Relaxed structures from a DFT study of an N dangling bond (backed by two Si) near the interface of Si3N4 on Si(001)

They can include metastable forms and reference structures, such as a clean host or a free molecule. Learned potentials proposed many of the starting structures, and made any amorphous part.

A reaction's end (H19N72Si163, net moment 1 μB), relaxed in r2SCAN:
254
Lattice="11.5491 0 0 0 11.5491 0 0.5542 0.4135 28.1478" pbc="T T T"
N 6.869 3.527 0.039
Si 6.573 8.946 0.041
N 11.416 5.021 0.097
N 6.578 10.635 0.141
H 0.102 5.995 0.248
N 4.04 3.935 0.469
N 4.167 0.228 0.584
Si 9.724 0.455 0.792
Si 9.934 4.552 0.974
Si 9.729 8.467 0.969
Si 2.483 3.456 1.139
Si 5.642 3.798 1.214
Si 2.558 11.523 1.239
Si 2.817 7.728 1.328
Si 5.656 11.412 1.415
Si 5.214 7.837 1.546
Si 9.97 2.368 2.219
Si 2.126 5.667 2.344
Si 9.774 6.389 2.376
Si 5.884 5.81 2.508
Si 9.634 10.204 2.487
Si 5.995 1.919 2.58
Si 2.164 9.639 2.579
Si 2.269 1.81 2.709
Si 5.715 9.676 2.936
Si 8.037 2.168 3.724
Si 0.186 6.059 3.7
Si 0.203 2.152 3.789
Si 7.874 6.055 3.767
Si 0.098 9.889 3.767
Si 3.966 5.776 3.888
Si 7.823 9.856 3.953
Si 4.147 1.937 4.056
Si 3.838 9.743 4.223
Si 0.179 4.115 5.112
Si 7.926 4.086 5.115
Si 0.163 7.932 5.142
Si 0.161 0.231 5.195
Si 7.89 0.278 5.225
Si 7.849 7.891 5.24
Si 4.043 3.933 5.304
Si 3.948 7.704 5.321
Si 4 0.129 5.496
Si 9.823 4.067 6.514
Si 9.803 7.87 6.55
Si 9.803 0.19 6.597
Si 2.058 4.04 6.563
Si 6.017 4.04 6.56
Si 5.928 7.848 6.599
Si 2.015 7.86 6.612
Si 2.007 0.215 6.687
Si 6.009 0.196 6.683
Si 9.803 2.16 7.914
Si 9.802 5.959 7.931
Si 9.797 9.782 7.946
Si 2.031 2.164 7.987
Si 5.97 2.155 7.979
Si 2.047 5.944 7.957
Si 5.96 5.94 7.958
Si 2.06 9.783 7.972
Si 5.965 9.768 7.972
Si 4 2.168 9.292
Si 7.902 2.162 9.315
Si 11.675 2.166 9.345
Si 11.698 5.949 9.329
Si 3.999 5.971 9.281
Si 7.881 5.961 9.309
Si 4.011 9.789 9.301
Si 7.878 9.753 9.336
Si 11.704 9.764 9.344
Si 4.007 0.199 10.591
Si 7.88 0.196 10.601
Si 11.704 0.193 10.621
Si 3.987 4.085 10.674
Si 7.869 4.077 10.711
Si 11.7 4.077 10.733
Si 7.863 7.833 10.732
Si 11.713 7.839 10.73
Si 4.003 7.863 10.69
Si 5.938 0.239 11.92
Si 2.091 0.221 11.951
Si 5.903 4.106 12.036
Si 9.788 11.69 11.967
Si 2.094 4.101 12.083
Si 9.784 4.092 12.091
Si 2.1 7.847 12.103
Si 5.907 7.844 12.087
Si 9.789 7.803 12.098
Si 2.124 2.126 13.336
Si 5.867 2.147 13.303
Si 9.793 2.077 13.267
Si 9.79 9.775 13.348
Si 2.051 9.866 13.315
Si 5.968 9.881 13.266
Si 5.87 5.936 13.547
Si 9.794 5.944 13.584
Si 2.119 5.956 13.579
Si 7.833 2.059 14.532
Si 4.027 10.029 14.55
Si 11.718 2.034 14.597
Si 7.853 9.761 14.671
Si 11.698 9.785 14.718
Si 4.001 2.238 14.775
Si 7.803 5.886 14.906
Si 11.754 5.934 14.982
Si 4 5.954 15.086
Si 7.846 11.742 15.905
Si 4.114 8.234 15.958
Si 11.615 11.734 16.021
Si 3.979 0.301 16.064
Si 7.858 3.797 16.062
Si 11.703 3.802 16.099
Si 7.772 7.898 16.148
Si 11.836 7.982 16.247
Si 3.978 3.878 16.539
H 9.609 9.786 17.151
Si 9.661 0.687 17.3
Si 9.777 3.182 17.289
Si 9.745 8.298 17.327
Si 5.98 11.782 17.339
Si 2.368 8.672 17.401
Si 1.986 11.787 17.395
Si 5.893 8.574 17.46
Si 6.136 3.306 17.603
Si 1.806 3.319 17.73
N 6.028 10.199 18.131
N 2.115 10.245 18.247
N 6.145 1.684 18.296
N 1.618 1.639 18.465
N 2.787 7.418 18.542
N 5.656 7.405 18.724
H 6.411 6.728 18.815
N 9.81 4.03 18.868
N 6.659 4.377 18.924
N 1.346 4.524 18.944
H 11.604 7.178 18.913
H 6.686 10.189 18.919
N 4.044 5.069 19.44
Si 4.204 6.805 19.404
N 11.147 9.888 19.434
Si 9.9 11.136 19.415
Si 1.38 7.321 19.549
Si 9.864 8.687 19.642
H 7.514 0.4 19.708
Si 8.22 4.098 19.681
Si 11.337 4.248 19.762
Si 1.256 10.144 19.794
Si 0.775 1.355 20.048
N 8.784 10.01 20.135
N 10.659 0.86 20.219
Si 6.595 1.491 20.166
Si 5.399 4.212 20.185
Si 2.495 4.878 20.265
H 10.037 1.643 20.402
N 1.666 8.727 20.547
N 5.192 2.596 20.642
N 7.834 2.686 20.621
N 0.504 2.913 20.648
N 1.779 6.324 20.824
N 1.602 11.532 20.804
H 4.031 10.213 20.891
N 9.344 7.742 21.013
N 8.413 5.083 21.101
H 6.124 8.612 21.106
N 4.192 7.149 21.182
N 10.98 5.058 21.28
Si 2.619 7.721 21.532
N 6.011 0.525 21.608
H 6.558 5.699 21.597
Si 8.361 9.188 21.611
N 5.794 5.037 21.665
Si 9.63 6.143 21.701
N 3.115 4.344 21.807
N 6.637 9.189 21.771
N 3.993 10.351 21.902
Si 11.265 3.472 22.045
Si 8.312 3.605 21.99
Si 4.937 1.775 22.131
Si 4.317 5.67 22.203
Si 2.681 11.464 22.227
Si 5.712 10.55 22.331
N 3.205 1.558 22.363
N 9.797 2.78 22.393
H 11.616 8.768 22.5
Si 2.533 3.078 22.834
H 11.037 11.56 22.808
N 11.331 7.973 23.06
N 2.437 8.068 23.12
N 0.843 3.017 23.212
N 8.982 9.529 23.245
N 9.324 6.409 23.44
N 8.007 3.812 23.714
N 5.458 2.036 23.827
Si 9.84 8.078 23.839
N 2.113 10.83 23.809
N 10.906 11.514 23.818
N 8.235 0.936 23.875
Si 9.11 2.412 23.905
N 4.241 5.93 23.911
Si 1.127 7.419 23.933
N 6.064 10.798 24.046
N 1.377 5.776 24.08
Si 9.239 11.074 24.183
H 4.449 7.912 24.264
Si 2.686 9.24 24.32
Si 6.591 0.871 24.44
N 3.095 3.514 24.378
H 0.61 5.259 24.497
Si 8.41 5.322 24.484
Si 2.844 5.188 24.735
N 4.31 8.808 24.723
Si 11.995 2.733 24.834
Si 0.816 11.53 24.773
N 7.06 6.296 24.898
Si 5.512 5.63 25.019
N 10.287 2.503 25.076
Si 4.486 2.787 25.066
N 1.424 8.419 25.333
Si 5.564 9.756 25.318
N 1.302 1.477 25.539
N 10.116 8.387 25.568
N 5.25 4.132 25.801
N 11.958 4.078 25.897
N 8.83 10.83 25.869
N 9.126 4.879 26.024
N 6.587 0.997 26.198
Si 10.32 3.716 26.249
N 11.911 10.703 26.15
N 3.938 1.724 26.32
N 6.997 8.831 26.307
Si 11.683 9.025 26.263
Si 8.839 9.218 26.361
N 2.824 5.332 26.482
Si 6.781 7.065 26.453
N 5.204 6.514 26.576
N 4.763 10.562 26.562
Si 2.319 1.712 26.935
Si 5.048 0.629 27.003
H 4.028 10.038 27.016
Si 8.013 11.933 27.031
Si 1.427 4.572 27.15
Si 4.45 5.058 27.067
H 10.283 3.264 27.641
Si 8.592 5.077 27.684
N 7.797 6.575 27.708
Si 12.014 11.068 27.824
N 9.043 1.329 27.905
N 2.064 3.178 27.938
H 2.987 8.323 28.047
N 11.62 9.242 28.037
N 2.047 11.883 28.002
H 7.754 2.971 28.122
H 8.397 7.305 28.082
N 8.856 8.993 28.075

A reaction's end (H17N72Si163, net moment 1 μB), relaxed in r2SCAN:
252
Lattice="11.5491 0 0 0 11.5491 0 0.5542 0.4135 28.1478" pbc="T T T"
N 6.866 3.526 0.034
Si 6.566 8.945 0.039
N 11.407 5.023 0.096
N 6.563 10.633 0.126
H 0.107 5.989 0.269
N 4.041 3.931 0.467
N 4.161 0.216 0.573
Si 9.717 0.455 0.797
Si 9.925 4.553 0.976
Si 9.722 8.467 0.971
Si 2.483 3.457 1.145
Si 5.643 3.795 1.216
Si 2.553 11.516 1.236
Si 2.814 7.721 1.326
Si 5.649 11.409 1.412
Si 5.211 7.83 1.543
Si 9.967 2.366 2.219
Si 2.125 5.66 2.345
Si 9.769 6.386 2.376
Si 5.884 5.805 2.51
Si 9.631 10.203 2.486
Si 5.991 1.913 2.58
Si 2.163 9.633 2.575
Si 2.268 1.802 2.706
Si 5.715 9.672 2.931
Si 8.035 2.159 3.726
Si 0.183 6.052 3.702
Si 0.2 2.145 3.789
Si 7.873 6.048 3.772
Si 0.098 9.881 3.767
Si 3.964 5.769 3.89
Si 7.823 9.845 3.953
Si 4.144 1.927 4.058
Si 3.837 9.732 4.221
Si 0.178 4.106 5.112
Si 7.926 4.077 5.119
Si 0.163 7.924 5.143
Si 0.161 0.221 5.196
Si 7.889 0.267 5.227
Si 7.848 7.884 5.243
Si 4.042 3.925 5.305
Si 3.945 7.697 5.322
Si 4 0.118 5.496
Si 9.824 4.057 6.52
Si 9.804 0.176 6.601
Si 2.057 4.03 6.567
Si 6.016 4.029 6.564
Si 2.014 7.846 6.616
Si 5.926 7.837 6.601
Si 9.804 7.859 6.554
Si 2.006 0.201 6.691
Si 6.008 0.183 6.686
Si 9.805 2.146 7.919
Si 9.806 5.95 7.938
Si 5.97 2.144 7.982
Si 2.031 2.152 7.99
Si 2.046 5.933 7.964
Si 5.962 5.931 7.962
Si 2.059 9.767 7.979
Si 5.965 9.754 7.977
Si 9.799 9.767 7.954
Si 7.903 2.148 9.318
Si 4.001 2.154 9.296
Si 7.883 5.949 9.315
Si 11.7 5.935 9.342
Si 4.002 5.957 9.287
Si 7.877 9.738 9.343
Si 4.012 9.773 9.308
Si 11.677 2.148 9.353
Si 11.706 9.745 9.356
Si 4.009 0.184 10.596
Si 7.882 0.181 10.605
Si 11.709 0.173 10.633
Si 3.99 4.071 10.679
Si 7.874 4.064 10.714
Si 11.698 4.061 10.743
Si 4.008 7.846 10.701
Si 7.865 7.819 10.743
Si 11.718 7.822 10.754
Si 5.94 0.223 11.925
Si 2.1 0.2 11.963
Si 5.909 4.087 12.038
Si 9.787 11.674 11.973
Si 2.096 4.083 12.085
Si 9.782 4.073 12.102
Si 2.113 7.83 12.127
Si 5.91 7.827 12.103
Si 9.786 7.787 12.117
Si 2.127 2.11 13.338
Si 5.871 2.131 13.308
Si 9.79 2.057 13.277
Si 2.074 9.852 13.342
Si 5.969 9.869 13.277
Si 9.791 9.764 13.363
Si 2.126 5.927 13.596
Si 5.873 5.909 13.558
Si 9.789 5.923 13.603
Si 7.831 2.019 14.544
Si 11.721 2.026 14.594
Si 4.052 10.008 14.597
Si 7.848 9.741 14.687
Si 11.706 9.778 14.725
Si 4.006 2.212 14.772
Si 7.795 5.857 14.932
Si 11.755 5.929 14.991
Si 4.012 5.912 15.102
Si 7.85 11.714 15.936
Si 4.134 8.18 15.967
Si 11.644 11.731 16.023
Si 4.017 0.308 16.095
Si 7.864 3.748 16.081
Si 11.718 3.795 16.096
Si 7.759 7.883 16.157
Si 11.836 7.981 16.256
Si 3.996 3.812 16.567
H 9.601 9.796 17.128
Si 9.685 0.683 17.294
Si 9.799 3.158 17.282
Si 9.733 8.31 17.321
Si 2.382 8.673 17.394
Si 6.015 11.671 17.438
Si 2.014 11.793 17.399
Si 5.898 8.584 17.515
Si 6.171 3.217 17.645
Si 1.816 3.317 17.728
N 5.944 10.146 18.109
N 2.134 10.248 18.245
N 1.642 1.646 18.475
N 6.274 1.558 18.452
N 2.773 7.433 18.554
H 6.366 6.638 18.749
N 5.656 7.367 18.738
N 9.815 4 18.87
N 6.657 4.338 18.942
N 1.345 4.531 18.935
H 11.587 7.184 18.902
N 4.025 5.097 19.437
Si 4.188 6.832 19.412
N 11.159 9.895 19.405
Si 9.947 11.158 19.409
Si 1.357 7.336 19.544
Si 9.841 8.724 19.63
Si 8.234 4.069 19.668
Si 11.342 4.251 19.757
Si 1.265 10.152 19.782
Si 0.805 1.372 20.047
N 10.695 0.877 20.22
Si 6.428 1.682 20.215
Si 5.381 4.305 20.19
N 8.812 10.09 20.169
Si 2.478 4.895 20.267
H 10.07 1.654 20.407
N 7.84 2.617 20.606
N 1.64 8.737 20.551
N 5.121 2.709 20.702
N 0.527 2.931 20.656
N 1.745 6.333 20.82
N 1.615 11.538 20.798
H 6.225 8.825 20.875
H 4.022 10.247 20.868
N 9.32 7.759 20.993
N 8.405 5.045 21.084
N 4.158 7.168 21.187
N 10.962 5.063 21.269
N 6.006 0.569 21.509
Si 2.585 7.725 21.532
H 6.516 5.815 21.595
Si 8.372 9.225 21.609
N 5.794 5.108 21.667
Si 9.606 6.148 21.681
N 6.646 9.227 21.715
N 3.1 4.376 21.816
N 4.007 10.395 21.88
Si 11.262 3.484 22.042
Si 8.313 3.583 21.988
Si 4.9 1.797 22.155
Si 4.295 5.707 22.213
Si 2.673 11.472 22.225
Si 5.723 10.572 22.28
N 3.185 1.575 22.363
N 9.798 2.768 22.376
H 11.602 8.764 22.496
Si 2.517 3.106 22.835
H 11.033 11.564 22.8
N 11.318 7.971 23.06
N 2.42 8.078 23.118
N 0.833 3.037 23.216
N 8.971 9.527 23.25
N 9.301 6.408 23.42
N 8.004 3.8 23.702
N 5.452 2.029 23.818
Si 9.827 8.074 23.838
N 2.112 10.837 23.804
N 10.903 11.516 23.811
N 8.235 0.935 23.858
Si 9.118 2.405 23.898
N 4.228 5.943 23.919
Si 1.116 7.428 23.939
N 6.069 10.813 23.997
N 1.367 5.785 24.093
H 4.451 7.922 24.228
Si 9.24 11.072 24.183
Si 2.682 9.246 24.317
Si 6.599 0.874 24.439
N 3.091 3.524 24.377
H 0.602 5.269 24.516
Si 8.399 5.317 24.475
Si 2.834 5.198 24.746
N 4.315 8.816 24.692
Si 11.995 2.739 24.838
Si 0.812 11.534 24.771
N 7.052 6.293 24.887
Si 5.503 5.635 25.019
N 10.287 2.504 25.07
Si 4.477 2.791 25.069
N 1.421 8.43 25.334
Si 5.57 9.765 25.281
N 1.303 1.481 25.533
N 10.111 8.386 25.564
N 5.248 4.133 25.794
N 11.953 4.079 25.902
N 8.824 10.831 25.862
N 9.118 4.874 26.012
N 11.9 10.709 26.146
N 6.586 0.998 26.186
Si 10.313 3.715 26.248
N 3.934 1.726 26.316
N 6.995 8.834 26.285
Si 11.676 9.031 26.265
Si 6.778 7.069 26.444
Si 8.832 9.218 26.358
N 2.821 5.333 26.488
N 4.76 10.571 26.519
N 5.202 6.514 26.573
Si 2.315 1.713 26.938
Si 5.045 0.626 26.997
H 4.044 10.03 26.985
Si 8.01 11.932 27.031
Si 4.449 5.058 27.071
Si 1.423 4.571 27.158
H 10.274 3.251 27.634
Si 8.588 5.077 27.679
N 7.798 6.578 27.693
Si 12.005 11.074 27.823
N 9.038 1.327 27.904
N 2.063 3.177 27.939
H 2.986 8.319 28.044
N 11.611 9.247 28.033
N 2.044 11.881 27.995
H 7.76 2.971 28.127
H 8.394 7.307 28.074
N 8.849 8.996 28.069

A reaction's end (H19N72Si163, net moment 1 μB), relaxed in HSE06:
254
Lattice="11.5491 0 0 0 11.5491 0 0.5542 0.4135 28.1478" pbc="T T T"
N 6.872 3.524 0.044
Si 6.562 8.936 0.029
N 11.418 5.001 0.111
N 6.553 10.623 0.122
H 0.1 5.975 0.259
N 4.047 3.939 0.472
N 4.159 0.213 0.571
Si 9.711 0.449 0.8
Si 9.93 4.543 0.979
Si 9.721 8.469 0.967
Si 2.493 3.457 1.144
Si 5.646 3.797 1.219
Si 2.553 11.516 1.235
Si 2.822 7.722 1.347
Si 5.645 11.402 1.409
Si 5.215 7.829 1.554
Si 9.965 2.361 2.218
Si 2.13 5.658 2.347
Si 9.776 6.385 2.37
Si 5.889 5.805 2.513
Si 9.634 10.203 2.485
Si 5.989 1.91 2.577
Si 2.171 9.64 2.584
Si 2.271 1.803 2.705
Si 5.717 9.674 2.933
Si 8.034 2.16 3.724
Si 0.187 6.055 3.7
Si 0.201 2.148 3.787
Si 7.879 6.052 3.771
Si 0.103 9.886 3.768
Si 3.968 5.774 3.89
Si 7.826 9.851 3.953
Si 4.146 1.932 4.06
Si 3.842 9.74 4.227
Si 0.18 4.11 5.109
Si 7.928 4.08 5.115
Si 0.167 7.928 5.139
Si 0.163 0.227 5.194
Si 7.891 0.273 5.226
Si 7.852 7.889 5.24
Si 4.045 3.931 5.305
Si 3.948 7.702 5.319
Si 4.003 0.128 5.501
Si 9.825 4.062 6.516
Si 9.808 7.866 6.55
Si 9.806 0.184 6.599
Si 2.058 4.038 6.565
Si 6.019 4.037 6.561
Si 5.929 7.845 6.598
Si 2.018 7.854 6.614
Si 2.007 0.21 6.691
Si 6.012 0.192 6.687
Si 9.806 2.154 7.915
Si 9.806 5.957 7.931
Si 9.8 9.775 7.949
Si 2.031 2.163 7.989
Si 5.974 2.154 7.981
Si 2.046 5.941 7.961
Si 5.965 5.939 7.958
Si 2.06 9.776 7.976
Si 5.968 9.762 7.974
Si 4.003 2.165 9.293
Si 7.906 2.159 9.316
Si 11.698 5.946 9.337
Si 4.004 5.968 9.282
Si 7.885 5.959 9.31
Si 7.88 9.748 9.34
Si 4.013 9.783 9.304
Si 11.676 2.16 9.351
Si 11.706 9.757 9.352
Si 4.011 0.196 10.593
Si 7.885 0.193 10.602
Si 11.707 0.186 10.63
Si 3.993 4.083 10.676
Si 7.877 4.077 10.71
Si 11.694 4.074 10.739
Si 7.866 7.829 10.739
Si 11.713 7.834 10.747
Si 4.008 7.857 10.697
Si 5.943 0.237 11.92
Si 2.099 0.213 11.957
Si 5.913 4.102 12.033
Si 9.787 11.689 11.972
Si 2.094 4.098 12.075
Si 9.781 4.09 12.103
Si 2.108 7.841 12.114
Si 5.912 7.838 12.097
Si 9.784 7.801 12.115
Si 2.122 2.126 13.329
Si 5.875 2.147 13.303
Si 9.79 2.072 13.278
Si 2.066 9.862 13.33
Si 5.974 9.882 13.27
Si 9.788 9.779 13.362
Si 2.119 5.942 13.583
Si 5.876 5.923 13.554
Si 9.787 5.941 13.603
Si 7.832 2.046 14.546
Si 11.72 2.039 14.594
Si 4.05 10.016 14.572
Si 7.847 9.761 14.691
Si 11.704 9.785 14.72
Si 4.003 2.249 14.755
Si 7.795 5.878 14.934
Si 11.754 5.938 14.987
Si 4.003 5.93 15.081
Si 7.853 11.738 15.936
Si 3.989 0.327 16.045
Si 4.128 8.195 15.952
Si 11.65 11.738 16.015
Si 7.853 3.772 16.087
Si 11.71 3.802 16.101
Si 7.763 7.908 16.162
Si 11.842 7.989 16.251
Si 3.978 3.858 16.545
H 9.61 9.809 17.151
Si 9.696 0.683 17.292
Si 9.79 3.166 17.289
Si 9.748 8.318 17.323
Si 2.384 8.681 17.386
Si 5.97 11.744 17.39
Si 2.019 11.802 17.388
Si 5.885 8.62 17.497
Si 6.127 3.285 17.629
Si 1.815 3.328 17.726
N 5.93 10.205 18.045
N 2.167 10.26 18.231
N 6.157 1.645 18.402
N 1.66 1.654 18.461
N 2.778 7.436 18.542
N 5.641 7.428 18.743
H 6.396 6.757 18.832
N 9.812 4.005 18.873
N 6.648 4.372 18.939
N 1.345 4.53 18.944
H 11.596 7.209 18.901
H 7.777 0.548 19.387
N 4.027 5.109 19.438
Si 4.188 6.845 19.415
N 11.22 9.851 19.373
Si 10.017 11.107 19.383
Si 1.374 7.348 19.541
Si 9.911 8.673 19.639
Si 8.223 4.086 19.667
Si 11.342 4.24 19.76
Si 1.314 10.153 19.769
H 7.577 11.487 19.793
Si 0.832 1.365 20.031
N 10.733 0.844 20.19
Si 6.412 1.688 20.187
Si 5.382 4.311 20.195
N 8.908 10.029 20.174
Si 2.481 4.906 20.266
H 10.101 1.611 20.386
N 1.683 8.743 20.547
N 7.812 2.648 20.594
N 0.524 2.914 20.648
N 5.114 2.718 20.706
N 1.746 6.341 20.819
H 6.267 8.871 20.842
N 1.649 11.539 20.784
H 4.023 10.224 20.892
N 9.361 7.732 21.006
N 8.412 5.05 21.09
N 4.163 7.162 21.192
N 10.969 5.041 21.278
N 5.99 0.587 21.509
Si 2.595 7.72 21.538
H 6.524 5.804 21.608
Si 8.417 9.202 21.611
N 5.795 5.106 21.672
Si 9.625 6.129 21.699
N 6.688 9.272 21.68
N 3.098 4.379 21.813
N 4.022 10.395 21.897
Si 11.26 3.459 22.036
Si 8.314 3.58 21.979
Si 4.902 1.809 22.159
Si 4.295 5.699 22.212
Si 2.687 11.475 22.227
Si 5.738 10.587 22.281
N 3.189 1.579 22.366
N 9.792 2.742 22.357
H 11.612 8.748 22.514
Si 2.517 3.107 22.832
H 11.03 11.567 22.81
N 11.328 7.952 23.07
N 2.425 8.075 23.123
N 0.834 3.034 23.212
N 8.989 9.514 23.254
N 9.309 6.399 23.432
N 8.021 3.794 23.694
N 5.454 2.025 23.824
Si 9.839 8.062 23.846
N 2.109 10.84 23.798
N 10.901 11.517 23.818
N 8.24 0.929 23.868
Si 9.125 2.398 23.89
N 4.231 5.937 23.919
Si 1.128 7.422 23.951
N 6.082 10.808 23.997
N 1.379 5.782 24.11
H 4.441 7.923 24.244
Si 9.242 11.064 24.19
Si 2.682 9.253 24.314
Si 6.602 0.87 24.444
N 3.09 3.516 24.376
H 0.618 5.267 24.54
Si 8.405 5.306 24.479
N 4.313 8.823 24.694
Si 12.005 2.742 24.837
Si 2.845 5.189 24.752
Si 0.813 11.537 24.772
N 7.054 6.276 24.893
Si 5.502 5.627 25.021
N 10.298 2.515 25.057
Si 4.475 2.781 25.071
N 1.423 8.44 25.333
Si 5.576 9.763 25.282
N 1.306 1.48 25.534
N 10.115 8.386 25.567
N 5.238 4.128 25.794
N 11.959 4.076 25.906
N 8.819 10.822 25.864
N 9.121 4.868 26.015
N 11.902 10.714 26.147
N 6.586 0.991 26.188
Si 10.318 3.711 26.249
N 3.936 1.714 26.315
N 6.996 8.825 26.285
Si 11.675 9.039 26.262
Si 6.782 7.058 26.444
Si 8.833 9.212 26.36
N 2.825 5.327 26.494
N 4.77 10.563 26.523
N 5.205 6.505 26.568
Si 2.319 1.707 26.941
Si 5.049 0.617 26.999
H 4.046 10.024 26.974
Si 8.007 11.923 27.035
Si 4.45 5.052 27.073
Si 1.43 4.56 27.164
H 10.265 3.232 27.632
Si 8.591 5.071 27.681
N 7.799 6.572 27.695
Si 12.001 11.075 27.824
N 9.032 1.314 27.909
N 2.077 3.171 27.941
N 11.605 9.255 28.027
N 2.039 11.88 28
H 7.761 2.97 28.136
H 8.394 7.304 28.072
H 2.993 8.32 28.067
N 8.845 8.989 28.068
